Relaxed surfaces of NbZr3N4 (Cmmm)

Miller indices refer to the conventional cell with roughly a = 9.1 Å, b = 6.4 Å, c = 3.2 Å. A slab's termination, or an adsorbate's site, needn't be the most stable one. Unless it was free, the lattice is the bulk crystal's, which may come from another functional.

A (100) slab (8 N, 2 Nb and 6 Zr atoms), relaxed in RPBE with the first 8 atoms held:
16
Lattice="3.2374 0 0 0 6.4601 0 0 0 21.8601" pbc="T T F"
N 0 0 9.788
Zr 1.619 1.615 9.786
N 0 3.23 9.785
Zr 1.619 4.845 9.786
Zr 0 0 12.072
N 1.619 1.624 12.072
Nb 0 3.23 12.072
N 1.619 4.836 12.072
N 1.619 1.595 7.425
N 1.619 4.865 7.425
Zr 0 3.23 7.578
Nb 0 0 7.683
Zr 1.619 1.656 14.238
Zr 1.619 4.804 14.238
N 0 0 14.38
N 0 3.23 14.471

A (100) slab (8 N, 2 Nb and 6 Zr atoms), relaxed in RPBE with the first 8 atoms held:
16
Lattice="3.2374 0 0 0 6.4601 0 0 0 21.8601" pbc="T T F"
N 1.619 1.595 6.175
N 1.619 4.865 6.175
Zr 0 3.23 6.328
Nb 0 0 6.433
N 0 0 8.538
Zr 1.619 1.615 8.536
N 0 3.23 8.535
Zr 1.619 4.845 8.536
Zr 0 0 10.778
N 1.619 1.617 10.839
N 1.619 4.843 10.839
Nb 0 3.23 10.915
Zr 1.619 1.66 13.003
Zr 1.619 4.8 13.003
N 0 0 13.111
N 0 3.23 13.28

A (100) slab (8 N, 2 Nb and 6 Zr atoms), relaxed in RPBE with the first 8 atoms held:
16
Lattice="3.2374 0 0 0 6.4601 0 0 0 21.8601" pbc="T T F"
N 0 3.23 6.139
N 0 0 6.23
Zr 1.619 1.656 6.372
Zr 1.619 4.804 6.372
Zr 0 0 8.538
N 1.619 1.624 8.538
Nb 0 3.23 8.538
N 1.619 4.836 8.538
N 0 0 10.778
Zr 1.619 1.602 10.841
Zr 1.619 4.858 10.841
N 0 3.23 10.887
Nb 0 0 12.917
Zr 0 3.23 13.06
N 1.619 1.598 13.195
N 1.619 4.862 13.195

A (100) slab with CO added as an adsorbate (1 C, 16 N, 4 Nb, 1 O and 12 Zr atoms), relaxed in RPBE with the first 16 atoms held:
34
Lattice="-6.4749 0 0 -3.2374 -6.4601 0 0 0 21.8601" pbc="T T F"
N -6.475 -3.23 6.139
N -3.237 -3.23 6.139
N -3.237 0 6.23
N 0 0 6.23
Zr -8.094 -4.804 6.372
Zr -4.856 -4.804 6.372
Zr -4.856 -1.656 6.372
Zr -1.619 -1.656 6.372
N -8.094 -4.836 8.538
N -4.856 -4.836 8.538
Nb -6.475 -3.23 8.538
Nb -3.237 -3.23 8.538
N -4.856 -1.624 8.538
N -1.619 -1.624 8.538
Zr -3.237 0 8.538
Zr 0 0 8.538
Zr -4.849 -4.868 10.845
Zr -1.611 -1.592 10.845
N -3.228 0 10.802
N -0.014 0 10.771
Zr -8.107 -4.876 10.855
N -6.478 -3.234 10.908
N -3.241 -3.226 10.908
Zr -4.87 -1.584 10.855
Nb -3.322 0 12.931
N -4.91 -4.842 13.126
Zr -6.47 -3.227 13.071
Zr -3.233 -3.233 13.071
N -1.672 -1.618 13.126
Nb -6.413 0 13.087
N -8.053 -4.801 13.169
N -4.816 -1.659 13.169
C -6.395 0 15.201
O -6.396 0 16.37
